Relaxed point defects in ZrO2 (P21/c)

Each is one defect in a periodic cell, named by the atoms that it adds and removes. Nearby atoms may have rearranged, and its site needn't be the most stable one. Unless it was free, the lattice is the bulk crystal's, which may come from another functional.

One Zr vacancy (O48Zr23, charge -4), loosely relaxed in r2SCAN:
71
Lattice="6.0166 -5.2258 -5.2699 6.0166 5.2258 -5.2699 3.4293 0 10.513" pbc="T T T"
O 9.267 1.255 -7.768
Zr 9.906 -0.254 -6.343
O 11.63 0.842 -6.073
O 8.281 -1.335 -5.37
O 8.83 1.294 -5.127
O 5.495 -0.813 -4.45
O 5.391 4.318 -4.468
O 10.638 -0.893 -4.43
Zr 7.26 0.22 -4.153
Zr 12.374 0.215 -4.137
Zr 9.412 -2.498 -3.764
Zr 4.345 2.866 -3.752
Zr 4.407 -2.409 -3.71
Zr 9.433 2.903 -3.734
O 11.184 1.743 -3.457
O 6.089 1.755 -3.46
O 6.078 -3.36 -3.449
O 7.904 -1.26 -2.758
O 3.228 1.226 -2.58
O 7.99 3.855 -2.604
O 8.411 1.235 -2.525
O 8.55 -3.842 -2.38
O 5.078 -1.72 -1.786
O 10.27 -1.707 -1.831
O 5.063 3.446 -1.778
Zr 6.794 -2.9 -1.63
Zr 6.845 2.427 -1.548
Zr 3.847 -0.203 -1.071
Zr 9.054 -0.243 -1.129
Zr 14.338 -0.209 -1.02
O 5.7 0.817 -0.854
O 10.779 0.888 -0.835
O 2.461 -1.467 -0.177
O 7.505 -1.375 -0.139
O 12.508 -1.356 -0.129
O 7.448 3.884 -0.066
O 3.018 1.456 -0.038
O 7.995 1.367 0.098
O 13.105 1.35 0.105
O 7.936 -3.924 0.151
O 4.675 -0.841 0.848
O 9.782 -0.835 0.818
Zr 6.394 0.226 1.062
Zr 11.555 0.214 1.08
Zr 8.626 -2.413 1.504
Zr 8.636 2.851 1.525
O 10.405 -3.421 1.691
O 10.373 1.748 1.772
O 5.241 1.766 1.782
O 7.062 -1.255 2.482
O 12.203 -1.259 2.514
O 7.076 3.969 2.536
O 7.508 -3.935 2.739
O 7.556 1.271 2.717
O 4.312 -1.679 3.437
O 9.384 -1.73 3.419
O 9.396 3.445 3.431
Zr 11.138 -2.883 3.735
Zr 5.962 -2.831 3.72
Zr 5.959 2.41 3.719
Zr 11.153 2.399 3.725
Zr 3.006 -0.206 4.12
Zr 8.214 -0.219 4.128
O 9.931 -4.333 4.188
O 4.814 0.852 4.407
O 9.945 0.872 4.414
O 6.641 -1.331 5.104
O 7.137 1.362 5.331
O 3.795 -0.859 6.068
Zr 5.551 0.22 6.327
O 6.167 -1.275 7.737

One Zr vacancy (O48Zr23, charge -3, atomic moments summing to 0.9 μB), loosely relaxed in r2SCAN:
71
Lattice="6.0166 -5.2258 -5.2699 6.0166 5.2258 -5.2699 3.4293 0 10.513" pbc="T T T"
O 9.269 1.251 -7.778
Zr 7.751 -2.832 -6.78
Zr 9.919 -0.237 -6.342
O 11.635 0.849 -6.078
O 8.292 -1.323 -5.366
O 8.836 1.297 -5.129
O 5.331 4.402 -4.486
O 10.646 -0.906 -4.444
O 5.494 -0.797 -4.439
Zr 7.267 0.222 -4.152
Zr 12.363 0.218 -4.144
Zr 9.416 -2.496 -3.752
Zr 4.417 -2.41 -3.711
Zr 4.347 2.826 -3.73
Zr 9.432 2.907 -3.732
O 6.093 -3.359 -3.471
O 6.107 1.799 -3.488
O 11.179 1.741 -3.448
O 7.914 -1.257 -2.757
O 3.249 1.244 -2.588
O 7.986 3.863 -2.603
O 8.406 1.238 -2.521
O 8.553 -3.837 -2.373
O 5.081 -1.721 -1.791
O 10.288 -1.694 -1.834
O 5.068 3.454 -1.8
Zr 6.8 -2.892 -1.633
Zr 6.854 2.433 -1.539
Zr 3.849 -0.212 -1.067
Zr 9.06 -0.244 -1.127
Zr 14.276 -0.217 -1.097
O 5.687 0.832 -0.857
O 10.78 0.891 -0.822
O 2.449 -1.467 -0.174
O 7.508 -1.368 -0.139
O 12.553 -1.358 -0.121
O 7.45 3.884 -0.062
O 2.97 1.453 -0.041
O 7.996 1.36 0.1
O 13.112 1.356 0.089
O 7.93 -3.916 0.157
O 9.811 -0.872 0.822
O 4.676 -0.847 0.836
Zr 6.391 0.223 1.058
Zr 11.561 0.225 1.079
Zr 8.606 -2.405 1.508
Zr 8.636 2.838 1.525
O 10.376 -3.464 1.762
O 10.372 1.742 1.775
O 5.229 1.751 1.792
O 7.067 -1.261 2.484
O 12.2 -1.273 2.516
O 7.071 3.973 2.536
O 7.506 -3.937 2.742
O 7.547 1.266 2.719
O 4.313 -1.657 3.437
O 9.379 -1.761 3.451
O 9.368 3.42 3.454
Zr 5.949 -2.822 3.723
Zr 5.954 2.396 3.716
Zr 11.15 2.394 3.728
O 9.974 -4.415 4.076
Zr 3 -0.202 4.129
Zr 8.22 -0.219 4.132
O 4.796 0.879 4.449
O 9.954 0.857 4.41
O 6.638 -1.325 5.111
O 7.135 1.359 5.338
O 3.796 -0.866 6.081
Zr 5.557 0.195 6.331
O 6.172 -1.273 7.747

One interstitial Zr atom (O48Zr25, charge +4), loosely relaxed in r2SCAN:
73
Lattice="6.0166 -5.2258 -5.2699 6.0166 5.2258 -5.2699 3.4293 0 10.513" pbc="T T T"
O 9.29 1.285 -7.83
Zr 9.935 -0.207 -6.46
O 11.684 0.858 -6.109
O 8.341 -1.417 -5.454
O 8.803 1.26 -5.229
O 5.494 -0.88 -4.509
O 10.628 -0.819 -4.5
O 5.498 4.365 -4.486
Zr 7.181 0.201 -4.232
Zr 12.312 0.241 -4.098
Zr 4.329 -2.4 -3.776
Zr 9.429 -2.23 -3.825
Zr 9.411 2.642 -3.822
Zr 4.323 2.84 -3.773
O 6.115 -3.456 -3.474
O 6.076 1.759 -3.509
O 11.184 1.771 -3.462
O 7.92 -1.245 -2.809
O 8.038 4.05 -2.782
O 8.401 1.279 -2.603
O 3.247 1.28 -2.511
O 8.463 -3.938 -2.42
O 5.098 -1.725 -1.853
O 10.312 -1.714 -1.934
O 5.115 3.5 -1.875
Zr 6.772 -2.814 -1.563
Zr 6.791 2.375 -1.609
Zr 3.91 -0.229 -1.163
Zr 9.17 -0.203 -1.199
Zr 14.223 -0.177 -1.157
O 5.712 0.848 -0.868
O 10.84 0.915 -0.887
O 7.571 -1.353 -0.206
O 12.65 -1.321 -0.153
O 2.405 -1.398 -0.133
O 8.109 1.384 -0.004
O 7.357 3.802 -0.024
O 13.155 1.368 0.061
O 7.898 -3.888 0.176
O 3.02 1.158 0.382
O 9.816 -0.831 0.749
O 4.794 -0.922 0.767
Zr 6.73 0.203 0.887
Zr 1.141 0.205 1.071
Zr 11.567 0.242 1.052
Zr 8.666 -2.376 1.491
Zr 8.651 2.793 1.592
O 10.387 -3.47 1.683
O 5.294 1.712 1.731
O 10.389 1.761 1.774
Zr 4.123 0.212 2.265
O 7.059 -1.211 2.444
O 12.213 -1.256 2.45
O 7.053 3.987 2.537
O 7.522 -3.909 2.731
O 7.574 1.294 2.669
O 4.25 -1.571 3.346
O 9.376 -1.74 3.371
O 9.391 3.492 3.443
Zr 11.081 -2.794 3.611
Zr 5.98 -2.779 3.707
Zr 11.122 2.388 3.685
Zr 6.022 2.466 3.723
Zr 8.195 -0.206 4.102
O 4.743 0.827 4.235
O 10.038 -4.365 4.393
O 9.912 0.866 4.379
Zr 2.766 -0.247 4.541
O 6.599 -1.317 5.105
O 7.069 1.354 5.318
O 3.797 -0.867 6.113
Zr 5.586 0.203 6.334
O 6.203 -1.247 7.732

One interstitial Zr atom (O48Zr25, charge +3, atomic moments summing to 0.9 μB), loosely relaxed in r2SCAN:
73
Lattice="6.0166 -5.2258 -5.2699 6.0166 5.2258 -5.2699 3.4293 0 10.513" pbc="T T T"
O 9.286 1.284 -7.828
Zr 9.938 -0.209 -6.454
O 11.673 0.867 -6.119
O 8.343 -1.417 -5.448
O 8.804 1.266 -5.229
O 5.497 -0.874 -4.506
O 10.635 -0.819 -4.501
O 5.505 4.368 -4.481
Zr 7.189 0.21 -4.226
Zr 12.35 0.224 -4.125
Zr 4.325 -2.395 -3.777
Zr 9.442 -2.244 -3.812
Zr 9.446 2.655 -3.822
Zr 4.325 2.839 -3.772
O 6.095 -3.458 -3.48
O 11.195 1.725 -3.458
O 6.079 1.766 -3.513
O 7.921 -1.225 -2.808
O 8.044 4.061 -2.782
O 8.402 1.287 -2.597
O 8.43 -3.876 -2.462
O 3.247 1.28 -2.512
O 5.1 -1.715 -1.867
O 10.304 -1.714 -1.917
O 5.116 3.501 -1.876
Zr 6.781 -2.81 -1.563
Zr 6.81 2.395 -1.602
Zr 3.911 -0.231 -1.156
Zr 9.157 -0.198 -1.196
Zr 14.223 -0.188 -1.156
O 5.705 0.862 -0.87
O 10.843 0.899 -0.877
O 7.561 -1.332 -0.206
O 2.391 -1.396 -0.136
O 12.652 -1.325 -0.15
O 8.101 1.375 0.004
O 7.358 3.795 -0.04
O 13.156 1.359 0.064
O 7.889 -3.857 0.16
O 3.02 1.163 0.358
O 4.796 -0.971 0.752
O 9.818 -0.835 0.754
Zr 6.685 0.217 0.895
Zr 1.153 0.218 1.072
Zr 11.565 0.241 1.055
Zr 8.656 -2.374 1.483
Zr 8.647 2.807 1.573
O 10.39 -3.457 1.688
O 5.289 1.732 1.749
O 10.385 1.76 1.771
Zr 4.084 0.18 2.305
O 7.05 -1.215 2.443
O 12.212 -1.257 2.455
O 7.055 3.984 2.537
O 7.54 -3.921 2.728
O 7.573 1.292 2.671
O 9.374 -1.742 3.376
O 4.259 -1.65 3.365
O 9.384 3.479 3.451
Zr 11.086 -2.797 3.619
Zr 5.984 -2.8 3.703
Zr 11.119 2.388 3.684
Zr 6.017 2.457 3.718
Zr 8.191 -0.206 4.103
O 4.755 0.831 4.263
O 10.032 -4.365 4.391
O 9.916 0.86 4.375
Zr 2.815 -0.221 4.48
O 6.601 -1.324 5.105
O 7.078 1.352 5.321
O 3.793 -0.858 6.142
Zr 5.569 0.202 6.332
O 6.199 -1.247 7.734

O in place of one Zr atom (O49Zr23, charge -2), loosely relaxed in r2SCAN:
72
Lattice="6.0166 -5.2258 -5.2699 6.0166 5.2258 -5.2699 3.4293 0 10.513" pbc="T T T"
O 11.25 -0.485 -9.526
O 9.263 1.267 -7.788
Zr 9.901 -0.25 -6.353
O 11.63 0.858 -6.094
O 8.283 -1.357 -5.363
O 8.822 1.268 -5.139
O 5.507 -0.886 -4.452
O 10.641 -0.914 -4.46
Zr 7.261 0.189 -4.159
Zr 12.357 0.199 -4.168
Zr 9.429 -2.515 -3.771
Zr 9.446 2.877 -3.759
Zr 4.307 2.792 -3.695
O 6.327 -5.029 -3.62
O 6.109 1.838 -3.55
O 6.027 -3.573 -3.518
O 11.184 1.722 -3.458
O 7.895 -1.312 -2.766
O 3.273 1.258 -2.608
O 8.022 3.814 -2.609
O 8.394 1.2 -2.542
O 8.493 -3.855 -2.389
O 5.131 -1.764 -1.903
O 10.299 -1.711 -1.832
O 5.07 3.438 -1.808
Zr 6.861 2.422 -1.553
Zr 6.858 -2.877 -1.53
Zr 14.282 -0.13 -1.163
Zr 3.884 -0.225 -1.075
Zr 9.082 -0.243 -1.143
O 5.72 0.796 -0.89
O 10.804 0.869 -0.842
O 2.479 -1.486 -0.194
O 7.528 -1.377 -0.142
O 12.723 -1.349 -0.096
O 3.033 1.432 -0.055
O 7.451 3.878 -0.084
O 7.928 -3.908 0.144
O 8.008 1.361 0.097
O 13.092 1.404 0.062
O 4.716 -0.891 0.788
O 9.822 -0.842 0.811
Zr 6.406 0.224 1.055
Zr 11.57 0.219 1.081
Zr 8.651 -2.399 1.506
Zr 8.634 2.835 1.526
O 10.417 -3.413 1.705
O 5.242 1.737 1.79
O 10.385 1.763 1.774
O 7.073 -1.259 2.476
O 12.183 -1.269 2.524
O 7.064 3.973 2.517
O 7.523 -3.944 2.714
O 7.56 1.269 2.717
O 9.37 -1.764 3.434
O 4.326 -1.662 3.414
O 9.349 3.431 3.511
Zr 11.132 -2.891 3.744
Zr 5.946 -2.817 3.694
Zr 5.982 2.401 3.714
Zr 11.122 2.381 3.743
Zr 3.006 -0.218 4.114
Zr 8.212 -0.231 4.122
O 9.942 -4.384 4.184
O 9.947 0.828 4.408
O 4.797 0.872 4.408
O 6.616 -1.317 5.115
O 7.128 1.346 5.333
O 3.777 -0.854 6.08
Zr 5.517 0.237 6.31
Zr 7.692 -2.358 6.769
O 6.168 -1.259 7.731

O in place of one Zr atom (O49Zr23, charge -4), loosely relaxed in r2SCAN:
72
Lattice="6.0166 -5.2258 -5.2699 6.0166 5.2258 -5.2699 3.4293 0 10.513" pbc="T T T"
O 9.247 1.233 -7.764
Zr 9.914 -0.264 -6.329
O 11.61 0.87 -5.985
O 8.295 -1.354 -5.365
O 8.826 1.275 -5.116
O 5.448 4.177 -4.565
O 10.653 -0.933 -4.429
O 5.437 -0.728 -4.439
Zr 7.259 0.209 -4.143
Zr 12.379 0.2 -4.134
O 6.489 -2.938 -3.911
Zr 9.415 -2.518 -3.77
Zr 4.341 2.835 -3.756
Zr 4.429 -2.433 -3.74
Zr 9.449 2.878 -3.74
O 6.101 1.74 -3.45
O 11.181 1.709 -3.431
O 5.789 -4.024 -3.184
O 7.96 -1.231 -2.728
O 3.237 1.197 -2.587
O 8.01 3.844 -2.616
O 8.427 1.24 -2.518
O 8.541 -3.872 -2.399
O 5.147 -1.765 -1.867
O 10.277 -1.741 -1.82
O 5.089 3.462 -1.798
Zr 6.838 -2.938 -1.638
Zr 6.858 2.416 -1.557
Zr 9.071 -0.254 -1.125
Zr 14.346 -0.262 -1.053
Zr 3.887 -0.231 -1.098
O 5.723 0.79 -0.869
O 10.807 0.861 -0.832
O 2.503 -1.491 -0.209
O 7.515 -1.415 -0.142
O 12.506 -1.373 -0.125
O 3.06 1.427 -0.061
O 7.462 3.866 -0.072
O 7.949 -3.941 0.13
O 8.004 1.339 0.091
O 13.152 1.316 0.097
O 4.71 -0.89 0.812
O 9.783 -0.842 0.837
Zr 6.41 0.2 1.059
Zr 11.568 0.186 1.085
Zr 8.639 -2.436 1.504
Zr 8.646 2.822 1.51
O 10.424 -3.428 1.677
O 10.391 1.737 1.743
O 5.24 1.729 1.776
O 7.072 -1.277 2.48
O 12.213 -1.286 2.522
O 7.087 3.94 2.537
O 7.523 -3.958 2.719
O 7.566 1.252 2.707
O 9.378 -1.78 3.449
O 4.33 -1.698 3.431
O 9.415 3.409 3.386
Zr 5.98 -2.858 3.715
Zr 11.138 -2.922 3.747
Zr 5.962 2.39 3.712
Zr 11.159 2.375 3.713
O 9.964 -4.422 4.124
Zr 3.026 -0.236 4.119
Zr 8.222 -0.231 4.125
O 4.822 0.824 4.398
O 9.963 0.841 4.395
O 6.648 -1.374 5.107
O 7.129 1.348 5.315
O 3.806 -0.874 6.062
Zr 5.562 0.2 6.32
O 6.226 -1.313 7.707

O in place of one Zr atom (O49Zr23, charge -6), loosely relaxed in r2SCAN:
72
Lattice="6.0166 -5.2258 -5.2699 6.0166 5.2258 -5.2699 3.4293 0 10.513" pbc="T T T"
O 9.209 1.143 -7.737
Zr 9.856 -0.492 -6.251
O 11.519 0.826 -5.983
O 7.975 -1.268 -5.364
O 8.793 1.222 -5.084
O 5.433 4.239 -4.555
O 10.575 -0.942 -4.366
O 5.412 -0.818 -4.431
Zr 7.233 0.186 -4.106
Zr 12.299 0.173 -4.101
Zr 9.33 -2.698 -3.803
Zr 4.352 2.852 -3.771
Zr 9.443 2.89 -3.763
Zr 4.338 -2.381 -3.651
O 5.995 -3.382 -3.365
O 6.021 1.699 -3.408
O 11.145 1.689 -3.389
O 7.859 -1.287 -2.732
O 3.147 1.114 -2.626
O 8.008 3.823 -2.607
O 8.388 1.221 -2.501
O 8.436 -3.772 -2.155
O 5.263 3.659 -1.977
O 4.963 -1.658 -1.773
O 10.25 -1.749 -1.837
Zr 6.839 2.429 -1.561
Zr 6.638 -2.895 -1.545
Zr 9.037 -0.299 -1.149
Zr 14.369 -0.218 -1.05
Zr 3.791 0.023 -0.861
O 5.721 0.818 -0.803
O 10.76 0.859 -0.826
O 3.56 2.431 -0.652
O 2.528 -1.576 -0.232
O 7.503 -1.393 -0.123
O 12.513 -1.354 -0.146
O 7.4 3.855 -0.06
O 8.01 1.338 0.115
O 13.083 1.345 0.135
O 7.842 -3.963 0.247
O 4.84 -1.016 0.829
O 9.778 -0.887 0.799
O 2.902 0.689 0.785
Zr 6.421 0.196 1.091
Zr 11.545 0.192 1.08
Zr 8.583 -2.439 1.501
Zr 8.613 2.823 1.53
O 10.345 -3.448 1.673
O 5.234 1.711 1.812
O 10.314 1.675 1.775
O 7.049 -1.28 2.505
O 12.193 -1.331 2.46
O 7.056 3.939 2.542
O 7.542 1.255 2.738
O 7.49 -3.949 2.794
O 4.3 -1.678 3.447
O 9.357 -1.705 3.387
O 9.397 3.446 3.398
Zr 5.932 -2.849 3.749
Zr 11.104 -2.826 3.664
Zr 11.166 2.334 3.728
Zr 5.924 2.39 3.73
Zr 2.952 -0.209 4.128
O 9.987 -4.34 4.217
Zr 8.19 -0.22 4.156
O 4.773 0.83 4.41
O 9.85 0.923 4.463
O 6.598 -1.333 5.095
O 7.087 1.355 5.333
O 3.728 -0.874 6.06
Zr 5.51 0.16 6.332
O 6.02 -1.397 7.652

O in place of one Zr atom (O49Zr23, charge -1, atomic moments summing to 0.9 μB), loosely relaxed in r2SCAN:
72
Lattice="6.0166 -5.2258 -5.2699 6.0166 5.2258 -5.2699 3.4293 0 10.513" pbc="T T T"
O 11.386 -0.448 -9.496
O 9.284 1.271 -7.798
Zr 9.899 -0.251 -6.351
O 11.658 0.842 -6.143
O 8.281 -1.366 -5.359
O 8.812 1.263 -5.144
O 5.51 -0.94 -4.46
O 10.635 -0.906 -4.467
Zr 7.256 0.176 -4.16
Zr 12.353 0.197 -4.182
Zr 9.429 -2.514 -3.769
Zr 9.43 2.872 -3.757
O 6.382 -4.97 -3.663
Zr 4.288 2.735 -3.671
O 6.094 -3.647 -3.593
O 6.108 1.836 -3.56
O 11.185 1.725 -3.474
O 7.889 -1.315 -2.754
O 3.269 1.251 -2.602
O 7.999 3.824 -2.617
O 8.393 1.203 -2.546
O 8.46 -3.853 -2.393
O 5.129 -1.817 -1.935
O 10.305 -1.707 -1.832
O 5.076 3.435 -1.816
Zr 6.893 -2.83 -1.475
Zr 6.859 2.416 -1.547
Zr 14.256 -0.117 -1.197
Zr 3.887 -0.232 -1.059
Zr 9.094 -0.23 -1.146
O 5.72 0.778 -0.895
O 10.818 0.863 -0.847
O 2.453 -1.477 -0.18
O 7.536 -1.365 -0.127
O 12.796 -1.341 -0.068
O 7.447 3.87 -0.085
O 3.014 1.407 -0.04
O 8.01 1.356 0.097
O 13.111 1.405 0.061
O 7.932 -3.894 0.151
O 4.717 -0.903 0.779
O 9.838 -0.845 0.803
Zr 6.405 0.23 1.061
Zr 11.572 0.221 1.082
Zr 8.657 -2.385 1.519
Zr 8.629 2.828 1.527
O 10.411 -3.415 1.727
O 5.238 1.742 1.795
O 10.392 1.769 1.775
O 7.067 -1.257 2.482
O 12.198 -1.264 2.523
O 7.059 3.977 2.512
O 7.522 -3.943 2.704
O 7.558 1.272 2.723
O 9.373 -1.753 3.428
O 4.309 -1.662 3.412
O 9.348 3.446 3.523
Zr 5.936 -2.813 3.679
Zr 5.989 2.408 3.719
Zr 11.126 -2.886 3.755
Zr 11.106 2.373 3.751
Zr 2.992 -0.217 4.114
Zr 8.204 -0.234 4.123
O 9.916 -4.358 4.238
O 9.937 0.818 4.412
O 4.782 0.887 4.408
O 6.586 -1.315 5.123
O 7.114 1.334 5.341
O 3.76 -0.848 6.084
Zr 5.485 0.243 6.301
Zr 7.616 -2.33 6.758
O 6.148 -1.253 7.74

O in place of one Zr atom (O49Zr23, charge -3, atomic moments summing to 0.9 μB), loosely relaxed in r2SCAN:
72
Lattice="6.0166 -5.2258 -5.2699 6.0166 5.2258 -5.2699 3.4293 0 10.513" pbc="T T T"
O 9.288 1.239 -7.771
Zr 7.739 -2.923 -6.749
Zr 9.925 -0.268 -6.338
O 11.678 0.826 -6.095
O 8.328 -1.357 -5.357
O 8.839 1.27 -5.124
O 6.306 -3.084 -4.567
O 5.361 4.359 -4.453
O 10.66 -0.91 -4.424
O 5.434 -0.753 -4.372
Zr 7.265 0.187 -4.14
Zr 12.389 0.18 -4.123
Zr 9.425 -2.518 -3.765
Zr 4.364 2.848 -3.751
Zr 4.3 -2.393 -3.743
Zr 9.447 2.873 -3.746
O 11.207 1.72 -3.461
O 6.141 1.792 -3.5
O 6.01 -3.748 -3.406
O 7.864 -1.328 -2.75
O 3.262 1.202 -2.577
O 8.009 3.836 -2.615
O 8.425 1.192 -2.528
O 8.492 -3.862 -2.374
O 5.139 -1.825 -1.874
O 10.256 -1.739 -1.823
O 5.078 3.416 -1.772
Zr 6.858 2.41 -1.552
Zr 6.901 -2.879 -1.458
Zr 3.896 -0.242 -1.089
Zr 9.08 -0.247 -1.118
Zr 14.345 -0.249 -1.049
O 5.736 0.76 -0.881
O 10.79 0.857 -0.834
O 2.49 -1.493 -0.192
O 7.526 -1.399 -0.108
O 12.509 -1.381 -0.125
O 7.467 3.866 -0.071
O 3.048 1.402 -0.03
O 8.004 1.347 0.104
O 13.108 1.331 0.108
O 7.959 -3.921 0.177
O 4.719 -0.9 0.809
O 9.774 -0.821 0.86
Zr 6.409 0.214 1.074
Zr 11.569 0.176 1.095
Zr 8.655 2.813 1.533
Zr 8.662 -2.424 1.563
O 10.451 -3.383 1.682
O 5.235 1.733 1.783
O 10.409 1.751 1.763
O 7.077 -1.27 2.503
O 12.21 -1.288 2.541
O 7.088 3.944 2.542
O 7.56 1.246 2.723
O 7.526 -3.964 2.755
O 4.32 -1.698 3.436
O 9.375 -1.81 3.501
O 9.363 3.339 3.481
Zr 5.97 -2.859 3.715
Zr 5.966 2.39 3.726
Zr 11.152 2.357 3.741
O 10.043 -4.531 4.013
Zr 3.02 -0.241 4.128
Zr 8.215 -0.231 4.143
O 4.813 0.835 4.412
O 9.98 0.786 4.402
O 6.631 -1.362 5.125
O 7.14 1.343 5.327
O 3.793 -0.859 6.1
Zr 5.542 0.229 6.339
O 6.19 -1.307 7.729

O in place of one Zr atom (O49Zr23, charge -5, atomic moments summing to 0.9 μB), loosely relaxed in r2SCAN:
72
Lattice="6.0166 -5.2258 -5.2699 6.0166 5.2258 -5.2699 3.4293 0 10.513" pbc="T T T"
O 9.216 1.169 -7.73
Zr 7.738 -2.9 -6.734
Zr 9.88 -0.393 -6.241
O 11.574 0.839 -5.988
O 8.064 -1.325 -5.291
O 8.769 1.246 -5.084
O 5.413 4.219 -4.57
O 5.41 -0.84 -4.392
O 10.546 -0.788 -4.262
Zr 7.204 0.177 -4.094
Zr 12.337 0.208 -4.098
Zr 9.391 -2.54 -3.79
Zr 4.321 2.865 -3.757
Zr 4.355 -2.464 -3.668
Zr 9.405 2.855 -3.719
O 6.027 -3.412 -3.408
O 6.002 1.704 -3.398
O 11.171 1.771 -3.43
O 7.864 -1.303 -2.708
O 3.189 1.143 -2.564
O 7.986 3.803 -2.584
O 8.357 1.209 -2.487
O 8.509 -3.883 -2.345
O 5.287 3.753 -2.01
O 10.216 -1.781 -1.784
O 5.015 -1.782 -1.737
Zr 6.757 -2.954 -1.593
Zr 6.781 2.411 -1.538
Zr 9.015 -0.291 -1.108
Zr 14.322 -0.245 -1.063
Zr 3.821 -0.239 -1.045
O 5.726 0.7 -0.856
O 10.756 0.831 -0.83
O 3.954 2.627 -0.643
O 2.452 -1.535 -0.171
O 7.476 -1.428 -0.095
O 12.464 -1.391 -0.104
O 7.391 3.853 -0.038
O 7.967 1.332 0.124
O 13.08 1.304 0.128
O 7.92 -3.962 0.178
O 2.65 1.2 0.154
O 9.74 -0.85 0.849
O 4.628 -0.846 0.892
Zr 6.376 0.18 1.087
Zr 11.529 0.166 1.105
Zr 8.618 -2.452 1.539
Zr 8.599 2.809 1.54
O 10.409 -3.413 1.663
O 5.214 1.736 1.788
O 10.347 1.709 1.772
O 7.034 -1.287 2.518
O 12.179 -1.326 2.534
O 7.04 3.935 2.559
O 7.461 -3.96 2.747
O 7.52 1.234 2.741
O 9.37 3.385 3.417
O 9.361 -1.764 3.45
O 4.272 -1.727 3.487
Zr 11.126 2.331 3.749
Zr 5.915 2.37 3.745
Zr 5.923 -2.86 3.751
O 9.879 -4.379 4.059
Zr 2.968 -0.238 4.139
Zr 8.177 -0.26 4.165
O 4.792 0.79 4.411
O 9.871 0.858 4.462
O 6.591 -1.374 5.135
O 7.091 1.33 5.351
O 3.744 -0.88 6.1
Zr 5.511 0.181 6.357
O 6.126 -1.335 7.761

Zr in place of one O atom (O47Zr25, charge +2), loosely relaxed in r2SCAN:
72
Lattice="6.0166 -5.2258 -5.2699 6.0166 5.2258 -5.2699 3.4293 0 10.513" pbc="T T T"
O 9.302 1.217 -7.864
Zr 10.001 -0.245 -6.447
O 11.737 0.765 -6.096
O 8.458 -1.396 -5.427
O 9.029 1.426 -5.28
O 10.7 -0.883 -4.456
Zr 7.518 0.239 -4.483
O 5.526 4.312 -4.464
O 5.615 -0.856 -4.322
Zr 12.439 0.191 -4.144
Zr 4.344 -2.477 -3.771
Zr 9.541 -2.417 -3.762
Zr 4.356 2.801 -3.755
Zr 9.555 2.838 -3.741
O 11.25 1.719 -3.455
O 6.073 -3.531 -3.442
O 6.075 1.648 -3.447
O 7.971 3.944 -2.736
O 8.293 1.129 -2.559
O 8.424 -3.97 -2.517
O 3.298 1.224 -2.51
Zr 6.209 -0.208 -2.351
O 5.157 3.51 -1.887
O 5.018 -1.868 -1.787
O 10.2 -1.783 -1.834
Zr 6.866 -2.992 -1.513
Zr 6.89 2.511 -1.513
Zr 14.241 -0.254 -1.131
Zr 9.166 -0.202 -1.129
Zr 3.787 -0.216 -0.967
O 10.863 0.849 -0.855
O 5.546 1.062 -0.733
O 7.306 -1.147 -0.477
O 2.277 -1.378 -0.07
O 12.634 -1.369 -0.136
O 7.557 3.933 -0.091
O 8.001 -3.815 0.13
O 2.787 1.316 0.146
O 13.15 1.311 0.069
O 7.995 1.379 0.095
O 4.681 -0.871 0.829
O 9.749 -0.874 0.807
Zr 1.218 0.179 1.117
Zr 11.571 0.184 1.077
Zr 6.443 0.255 1.104
Zr 8.681 2.837 1.507
Zr 8.72 -2.453 1.574
O 10.418 1.754 1.728
O 10.42 -3.509 1.82
O 5.225 1.707 1.846
O 7.117 -1.285 2.438
O 12.224 -1.312 2.48
O 7.068 3.931 2.515
O 7.576 -3.982 2.737
O 7.571 1.253 2.728
O 9.419 3.466 3.414
O 4.27 -1.767 3.456
O 9.406 -1.789 3.502
Zr 11.18 2.429 3.625
Zr 11.146 -2.878 3.72
Zr 6.022 -2.843 3.714
Zr 5.988 2.385 3.727
Zr 8.234 -0.204 4.115
Zr 3.132 -0.219 4.169
O 10.004 0.848 4.289
O 9.961 -4.4 4.425
O 4.829 0.87 4.458
O 6.712 -1.354 5.121
O 7.169 1.317 5.345
O 3.857 -0.864 6.075
Zr 5.596 0.19 6.355
O 6.215 -1.298 7.753
